Relaxed structures from a DFT study of (3-aminopropyl)triethoxysilane adsorbed on bare Ru(0001)

They can include metastable forms and reference structures, such as a clean host or a free molecule. Learned potentials proposed many of the starting structures, and made any amorphous part.

A slab (Ru100), relaxed in vdW-DF2 with the first 50 atoms held:
100
Lattice="13.9732 0 0 -6.9866 12.1011 0 0 0 31.086" pbc="T T F"
Ru 0 1.613 5.181
Ru 2.795 1.613 5.181
Ru 5.589 1.613 5.181
Ru 8.384 1.613 5.181
Ru 11.178 1.613 5.181
Ru -1.398 4.034 5.181
Ru 1.398 4.034 5.181
Ru 4.191 4.034 5.181
Ru 6.986 4.034 5.181
Ru 9.782 4.034 5.181
Ru -2.795 6.455 5.181
Ru 0 6.455 5.181
Ru 2.795 6.455 5.181
Ru 5.589 6.455 5.181
Ru 8.384 6.455 5.181
Ru -4.191 8.874 5.181
Ru -1.398 8.874 5.181
Ru 1.398 8.874 5.181
Ru 4.191 8.874 5.181
Ru 6.986 8.874 5.181
Ru -5.589 11.295 5.181
Ru -2.795 11.295 5.181
Ru 0 11.295 5.181
Ru 2.795 11.295 5.181
Ru 5.589 11.295 5.181
Ru 1.398 0.807 7.384
Ru 4.191 0.807 7.384
Ru 6.986 0.807 7.384
Ru 9.782 0.807 7.384
Ru 12.575 0.807 7.384
Ru 0 3.227 7.384
Ru 2.795 3.227 7.384
Ru 5.589 3.227 7.384
Ru 8.384 3.227 7.384
Ru 11.178 3.227 7.384
Ru -1.398 5.647 7.384
Ru 1.398 5.647 7.384
Ru 4.191 5.647 7.384
Ru 6.986 5.647 7.384
Ru 9.782 5.647 7.384
Ru -2.795 8.068 7.384
Ru 0 8.068 7.384
Ru 2.795 8.068 7.384
Ru 5.589 8.068 7.384
Ru 8.384 8.068 7.384
Ru -4.191 10.487 7.384
Ru -1.398 10.487 7.384
Ru 1.398 10.487 7.384
Ru 4.191 10.487 7.384
Ru 6.986 10.487 7.384
Ru -0.001 1.614 9.589
Ru 2.794 1.614 9.589
Ru 5.588 1.614 9.589
Ru 8.383 1.614 9.589
Ru 11.178 1.614 9.589
Ru -1.398 4.034 9.589
Ru 1.396 4.034 9.589
Ru 4.191 4.034 9.589
Ru 6.986 4.034 9.589
Ru 9.78 4.034 9.589
Ru -2.796 6.454 9.589
Ru -0.001 6.454 9.589
Ru 2.794 6.454 9.589
Ru 5.588 6.454 9.589
Ru 8.383 6.454 9.589
Ru -4.193 8.875 9.589
Ru -1.398 8.875 9.589
Ru 1.397 8.875 9.589
Ru 4.191 8.875 9.589
Ru 6.986 8.875 9.589
Ru -5.59 11.295 9.589
Ru -2.796 11.295 9.589
Ru -0.001 11.295 9.589
Ru 2.794 11.295 9.589
Ru 5.588 11.295 9.589
Ru 1.397 0.807 11.715
Ru 4.192 0.807 11.715
Ru 6.987 0.807 11.715
Ru 9.781 0.807 11.715
Ru 12.576 0.807 11.715
Ru 0 3.227 11.715
Ru 2.794 3.227 11.715
Ru 5.589 3.227 11.715
Ru 8.384 3.227 11.715
Ru 11.178 3.227 11.715
Ru -1.397 5.647 11.715
Ru 1.397 5.647 11.715
Ru 4.192 5.647 11.715
Ru 6.987 5.647 11.715
Ru 9.781 5.647 11.715
Ru -2.795 8.067 11.715
Ru 0 8.067 11.715
Ru 2.795 8.067 11.715
Ru 5.589 8.067 11.715
Ru 8.384 8.067 11.715
Ru -4.192 10.488 11.715
Ru -1.397 10.488 11.715
Ru 1.397 10.488 11.715
Ru 4.192 10.488 11.715
Ru 6.987 10.488 11.715
